Relaxed surfaces of SbLa17Sc6O36 (P1)

Miller indices refer to the conventional cell with roughly a = 10.0 Å, b = 10.0 Å, c = 11.4 Å, alpha = 90.0°, beta = 90.0°, gamma = 120.0°. A slab's termination, or an adsorbate's site, needn't be the most stable one. Unless it was free, the lattice is the bulk crystal's, which may come from another functional.

A (001) slab (17 La, 36 O, 1 Sb and 6 Sc atoms), relaxed in PBEsol with the first 20 atoms held:
60
Lattice="9.9308 0 0 -4.9531 8.6308 0 0 0 26.333" pbc="T T F"
O 4.28 4.453 11.519
O 3.778 1.289 11.841
O 6.804 2.51 11.833
O 0.575 4.128 12.294
O -1.739 5.937 12.309
O 0.985 7.039 12.324
La 1.487 1.894 12.429
La 5.842 6.281 12.368
La 7.438 0.283 12.475
Sc 4.954 2.748 12.868
La 2.399 5.34 13.238
La -1.573 3.739 13.285
La -0.972 7.987 13.325
O -0.67 1.504 13.445
O 3.9 7.207 13.435
O -3.344 8.322 13.426
O 3.08 3.13 13.875
O 6.032 4.318 13.868
O 5.602 1.083 13.986
Sc 4.936 8.566 14.725
O 3.989 7.182 8.178
O -3.022 8.476 8.203
O -0.736 1.79 8.27
O 5.769 0.974 8.649
La -2.644 6.314 8.721
La 0.836 3.331 8.767
O 3.233 3.267 8.805
La 1.861 7.593 8.803
O 5.903 4.401 8.948
Sc 0.048 0.055 9.105
La 3.587 0.95 9.424
La 7.294 2.493 9.442
Sb 4.061 4.925 9.503
O -1.101 4.439 9.632
O -0.693 7.273 9.696
O 1.57 5.446 9.767
O 1.195 1.617 10.242
O 8.076 0.208 10.317
O 5.865 7.08 10.321
Sc -0.108 5.734 10.883
O -1.303 4.096 15.607
O 1.913 5.416 15.56
O -0.827 7.571 15.656
O 8.212 0.2 16.143
O 1.002 1.242 16.142
La 2.435 3.131 16.121
La 6.406 4.812 16.12
La 5.856 0.507 16.205
O 5.525 7.01 16.162
Sc -0.065 5.687 16.728
La -0.909 2.373 17.037
La 3.227 6.604 17.001
La -2.503 8.081 17.096
O 6.561 2.61 17.447
O 4.255 4.373 17.403
O 3.875 1.496 17.465
O 0.66 3.908 17.501
O -1.954 5.949 17.527
O 1.13 7.17 17.536
Sc 4.895 2.844 18.376

A (1-20) slab (51 La, 108 O, 3 Sb and 18 Sc atoms), relaxed in PBEsol with the first 90 atoms held:
180
Lattice="11.2646 0 0 0.1058 17.2261 0 0 0 31.8224" pbc="T T F"
O 0.78 4.318 12.127
O 4.68 15.689 12.138
O 8.414 10.029 12.183
La 9.782 3.821 12.5
La 6.13 9.535 12.523
La 2.412 15.3 12.488
O 1.266 0.236 12.64
O 8.851 6.012 12.637
O 5.092 11.71 12.678
O 6.658 0.24 12.795
O 2.966 5.997 12.849
O 10.578 11.771 12.812
La 8.892 0.375 13.412
La 5.295 6.049 13.383
La 1.602 11.857 13.422
La 2.378 8.271 13.5
La 9.933 14.043 13.496
Sb 6.098 2.544 13.669
O 4.665 8.277 13.984
O 0.954 14.095 14.051
O 8.059 2.647 14.213
O 2.5 2.654 14.277
O 10.019 8.397 14.281
O 6.337 14.152 14.26
La 1.458 4.837 14.396
La 9.064 10.592 14.427
La 5.332 16.33 14.38
O 10.426 4.335 14.752
O 6.79 10.073 14.773
O 3.039 15.895 14.766
O 5.25 4.097 14.864
O 1.295 9.977 14.877
O 8.93 15.74 14.887
La 1.432 0.606 15.008
La 8.993 6.341 15.027
La 5.33 12.011 15.116
O 10.401 1.184 15.203
O 5.25 1.403 15.241
O 6.732 6.799 15.221
O 1.315 7.06 15.309
O 3.033 12.645 15.275
O 8.928 12.831 15.298
Sc 3.793 2.886 15.929
Sc 5.661 8.605 15.917
Sc 1.984 14.385 15.947
Sc 7.612 14.404 15.91
Sc 9.412 2.91 16.024
Sc 11.304 8.631 15.951
O 4.41 10.169 16.307
O 2.577 4.464 16.527
O 6.353 15.971 16.547
O 10.026 10.217 16.611
O 0.935 16.172 16.647
O 8.398 4.665 16.7
O 2.568 1.544 16.948
La 6.11 5.158 16.904
La 2.344 10.926 16.851
O 6.392 13.109 16.941
La 9.916 16.692 16.871
O 10 7.333 16.992
O 4.637 7.094 17.113
O 0.842 12.949 17.102
O 8.371 1.434 17.159
La 6.087 0.941 17.498
La 2.369 6.706 17.463
La 9.844 12.453 17.475
O 1.328 8.867 17.615
O 8.913 14.644 17.612
O 5.049 3.115 17.653
O 10.535 3.176 17.787
O 6.72 8.871 17.771
O 3.029 14.629 17.825
La 1.559 3.263 18.397
La 8.954 9.007 18.387
La 5.358 14.68 18.359
La 9.89 5.448 18.471
La 2.441 16.903 18.475
Sb 6.16 11.175 18.644
O 0.911 5.501 19.027
O 4.727 16.909 18.959
O 6.294 5.557 19.236
O 8.121 11.279 19.188
O 2.562 11.286 19.253
O 10.082 17.029 19.257
La 9.021 1.997 19.402
La 5.289 7.736 19.355
La 1.52 13.469 19.371
O 6.747 1.478 19.748
O 2.996 7.3 19.741
O 10.489 12.966 19.727
O 6.566 8.845 8.22
La 8.733 8.989 8.644
Sb 5.981 10.948 8.818
O 6.209 5.415 9.43
O 9.91 16.949 9.422
La 5.162 7.417 9.471
O 7.863 10.986 9.526
O 2.388 11.258 9.45
La 9.055 1.874 9.561
La 1.316 13.318 9.58
O 2.844 7.229 9.809
O 10.441 12.89 9.832
O 6.856 1.441 9.917
O 8.681 7.291 10.008
O 5.245 12.519 9.964
La 9.062 14.965 10.05
O 0.723 1.539 10.099
La 1.577 9.184 10.06
O 10.46 9.673 10.118
La 5.403 3.331 10.189
O 5.043 9.854 10.279
O 8.767 4.055 10.431
O 6.904 15.53 10.381
O 3.242 4.206 10.538
O 1.138 15.386 10.499
Sc 7.657 5.694 10.817
Sc 11.364 17.142 10.891
Sc 5.818 0.005 11.003
Sc 3.787 11.487 10.956
Sc 9.398 11.551 11.014
O 4.343 1.432 11.104
Sc 2.11 5.728 11.095
La 2.191 2.286 11.571
O 6.153 7.285 11.595
O 2.527 13.04 11.583
O 9.751 1.576 11.697
O 0.901 7.589 11.732
O 8.428 13.243 11.726
La 6.11 13.793 11.751
La 9.883 8.057 11.88
O 2.537 10.099 12.018
O 6.351 4.311 12.138
O 9.915 15.881 12.059
O 1.352 1.389 19.904
O 8.929 7.169 19.924
La 1.438 9.23 19.931
O 5.341 12.768 19.893
La 9.056 14.977 19.951
La 5.283 3.418 20.097
O 10.431 9.792 20.239
O 6.777 15.445 20.243
O 2.996 4.025 20.253
O 8.939 4.246 20.329
O 5.354 10.018 20.292
O 1.522 15.691 20.335
Sc 5.565 17.218 20.733
Sc 3.915 11.492 20.846
Sc 1.975 5.722 20.862
Sc 7.613 5.778 20.876
Sc 11.226 0.095 21.022
Sc 9.478 11.507 21.035
O 4.371 1.575 21.356
O 10.189 1.812 21.483
O 2.73 13.103 21.52
O 6.425 7.437 21.574
O 0.866 7.625 21.718
La 2.238 2.308 21.817
O 8.433 13.332 21.83
O 6.301 4.58 21.906
La 9.757 8.083 21.872
O 2.663 10.125 21.933
La 6.084 13.831 21.86
O 10.308 15.706 21.872
O 0.869 4.367 22.001
O 4.795 15.774 22.087
O 8.47 10.052 22.188
La 10.005 3.948 22.33
La 2.496 15.531 22.397
O 1.364 0.31 22.54
O 8.905 6.019 22.546
O 3.321 6.192 22.522
La 6.219 9.744 22.481
O 5.125 11.791 22.54
O 10.897 12.007 22.522
La 5.467 6.164 23.203
La 2.588 8.168 23.188
La 1.746 11.999 23.198
La 10.163 14.069 23.25
O 4.789 8.32 23.77
O 1.147 14.069 23.793

A (101) slab (34 La, 72 O, 2 Sb and 12 Sc atoms), relaxed in PBEsol with the first 46 atoms held:
120
Lattice="9.9511 0 0 4.9209 14.2221 0 0 0 28.5749" pbc="T T F"
Sc 4.973 3.687 11.849
O 11.01 10.35 11.788
Sc 4.977 13.209 11.841
Sc 9.953 8.452 11.872
O 3.939 1.859 12.093
O 13.905 11.449 12.134
O 8.941 6.661 12.199
La 5.91 0.464 12.27
La 10.886 5.196 12.255
O 8.302 0.161 12.441
O 3.306 4.849 12.444
La 5.785 9.947 12.361
O 8.225 9.584 12.453
O 9.255 3.705 13.214
O 9.166 13.191 13.246
O 4.603 8.095 13.272
La 2.468 0.624 13.53
La 7.421 5.339 13.547
Sb 12.209 10.088 13.536
O 5.618 3.753 13.87
O 10.643 8.716 13.933
O 5.593 13.306 13.889
O 11.661 11.709 14.642
O 6.19 0.391 14.734
O 11.133 5.219 14.705
La 13.366 13.798 14.748
La 3.464 4.369 14.794
La 8.386 9.094 14.812
O 6.133 9.936 14.788
O 1.907 2.473 14.873
O 6.932 7.16 14.928
Sc 9.96 3.461 15.27
Sc 4.996 8.144 15.274
Sc 9.846 12.939 15.256
O 8.812 1.678 15.723
La 6.54 2.523 15.724
O 8.079 4.433 15.712
La 11.513 7.309 15.746
O 13.09 9.142 15.707
O 8.08 13.987 15.727
O 8.719 11.212 15.801
La 6.472 12.061 15.751
O 3.808 6.41 15.858
O 14.238 12.591 16.636
O 4.408 3.18 16.703
O 9.345 7.896 16.655
La 8.199 0.084 8.024
O 1.838 3.091 8.035
La 3.234 4.828 7.968
La 8.225 9.594 8.025
O 6.87 7.843 8.124
O 11.75 12.553 8.127
O 6.184 10.456 8.193
O 6.187 0.968 8.31
O 11.169 5.718 8.267
Sc 10.058 3.949 8.733
O 3.852 6.916 8.824
Sc 5.084 8.707 8.753
Sc 10.01 13.41 8.773
O 3.217 0.057 8.854
O 8.814 2.167 8.916
O 8.213 4.847 8.943
La 11.61 7.866 9.025
O 13.175 9.577 9.041
O 8.773 11.622 8.979
La 6.564 12.592 9.031
La 6.619 3.153 9.052
O 4.313 3.689 9.653
O 14.232 13.181 9.694
O 9.36 8.503 9.759
La 2.609 1.953 10.017
La 7.584 6.74 10.1
La 12.526 11.476 10.187
O 10.723 3.615 10.549
O 5.725 8.383 10.568
O 10.636 13.089 10.605
O 6.669 2.524 11.197
O 11.626 7.316 11.206
O 6.628 12.031 11.201
O 1.089 0.759 11.43
O 6.054 5.425 11.395
La 9.074 2.156 11.525
La 4.106 6.869 11.524
La 8.977 11.627 11.6
La 2.55 1.656 17.126
La 12.499 11.012 17.058
La 7.578 6.332 17.16
O 10.699 12.72 17.16
O 10.639 3.292 17.258
O 5.713 7.945 17.305
O 6.655 1.879 17.889
O 11.677 6.67 17.944
O 6.625 11.463 17.951
La 9.008 1.663 18.231
La 4.055 6.386 18.331
La 9.01 11.154 18.259
O 1.109 0.339 18.524
O 11.055 9.828 18.524
O 6.191 4.946 18.681
Sc 4.914 3.143 18.819
Sc 9.921 7.98 18.825
Sc 4.881 12.67 18.83
O 9.012 6.146 18.901
O 3.938 1.317 18.983
O 3.893 10.81 18.95
La 10.914 14.184 19.026
O 3.26 4.32 19.116
La 10.866 4.804 19.094
O 8.249 9.142 19.091
La 5.953 9.467 19.052
O 13.194 13.864 19.109
O 8.921 3.412 19.767
O 4.248 8.085 19.886
O 9.216 12.801 19.88
Sb 7.284 4.392 20.362
La 12.44 9.355 20.389
La 7.423 14.039 20.363
O 6.08 2.856 20.461
O 11.031 7.785 20.451
O 5.942 12.528 20.484

A (-111) slab (34 La, 72 O, 2 Sb and 12 Sc atoms), relaxed in PBEsol with the first 45 atoms held:
120
Lattice="9.9633 0 0 4.8905 14.1641 0 0 0 28.5304" pbc="T T F"
Sc 4.959 4.726 11.813
Sc 9.89 9.423 11.79
Sc 14.848 14.153 11.847
O 8.914 1.811 12.12
O 3.891 6.556 12.15
O 8.825 11.274 12.08
La 10.856 3.223 12.233
O 3.301 3.588 12.343
La 5.846 7.969 12.268
La 10.785 12.616 12.282
O 8.223 8.274 12.378
O 13.152 12.995 12.455
O 9.199 4.732 13.191
O 4.253 9.506 13.209
O 9.212 14.149 13.243
La 7.409 3.07 13.509
La 7.345 12.537 13.514
La 12.374 7.929 13.569
O 5.62 4.699 13.788
O 10.505 9.391 13.752
O 5.497 14.061 13.869
O 1.165 3.255 14.673
La 3.414 4.128 14.725
O 6.216 7.957 14.661
La 8.442 8.829 14.741
O 6.825 1.17 14.809
O 11.76 5.993 14.824
O 6.865 10.702 14.841
La 13.321 13.446 14.808
O 10.957 12.505 14.973
Sc 9.924 4.977 15.241
Sc 4.926 0.284 15.297
Sc 4.96 9.66 15.262
La 1.502 1.164 15.698
O 3.808 2.017 15.728
O 8.033 3.96 15.659
La 6.477 5.889 15.718
O 3.418 8.389 15.675
O 7.965 13.456 15.689
O 8.768 6.715 15.806
Sb 11.331 10.694 15.829
O 13.76 11.39 15.793
O 9.307 0.574 16.6
O 9.394 10.168 16.558
O 4.318 5.225 16.655
La 8.098 8.39 7.91
O 6.683 10.069 7.992
La 13.113 13.084 7.992
O 6.82 0.656 8.091
La 3.379 3.671 8.075
O 1.858 5.363 8.079
O 11.092 12.184 8.192
O 1.234 2.745 8.281
O 6.168 7.455 8.489
Sc 10.15 4.44 8.725
Sc 9.971 13.924 8.732
O 8.674 6.271 8.799
O 3.146 8.37 8.84
Sc 4.99 9.213 8.756
O 8.1 13.06 8.842
O 13.717 11.029 8.931
La 1.643 0.607 9.031
O 3.859 1.547 8.972
Sb 6.804 5.403 8.955
La 11.513 10.034 8.97
O 8.227 3.77 9.235
O 9.202 9.488 9.567
O 9.301 0.051 9.679
O 4.163 4.711 9.81
La 7.489 11.194 10.027
La 7.539 1.762 10.082
La 2.583 6.485 10.08
O 5.712 0.016 10.575
O 10.718 4.862 10.556
O 5.654 9.57 10.572
O 6.644 5.842 10.907
O 11.564 10.623 11.134
O 1.681 1.152 11.217
O 10.929 7.698 11.377
O 5.951 12.422 11.422
La 4.086 1.539 11.538
O 6.004 2.912 11.514
La 9.024 6.244 11.48
La 3.994 11.014 11.493
La 7.5 2.086 17.069
La 2.539 6.772 17.085
La 7.459 11.575 17.08
O 10.618 5.105 17.231
O 5.654 0.462 17.267
O 5.688 9.906 17.253
O 11.528 11.307 17.723
O 1.655 1.734 17.914
O 6.625 6.454 17.944
La 3.977 11.452 18.236
La 4.024 2.041 18.256
La 9.006 6.708 18.264
O 6.051 3.369 18.532
O 11.022 8.12 18.519
O 5.973 12.823 18.501
Sc 9.881 9.97 18.747
Sc 9.886 0.504 18.791
Sc 4.906 5.22 18.841
O 8.861 2.348 18.955
O 3.883 7.092 19.001
La 5.934 8.417 19.015
O 8.242 8.809 19.007
O 8.82 11.817 18.973
La 10.914 3.667 19.059
O 3.237 4.061 19.123
La 10.841 13.147 19.08
O 13.137 13.48 19.077
O 4.262 0.392 19.907
O 9.227 5.08 19.914
O 4.243 9.817 19.878
La 12.416 8.592 20.323
O 11.091 10.306 20.273
La 7.35 13.315 20.345
O 0.998 0.688 20.447
La 7.433 3.819 20.365
O 5.984 5.369 20.491
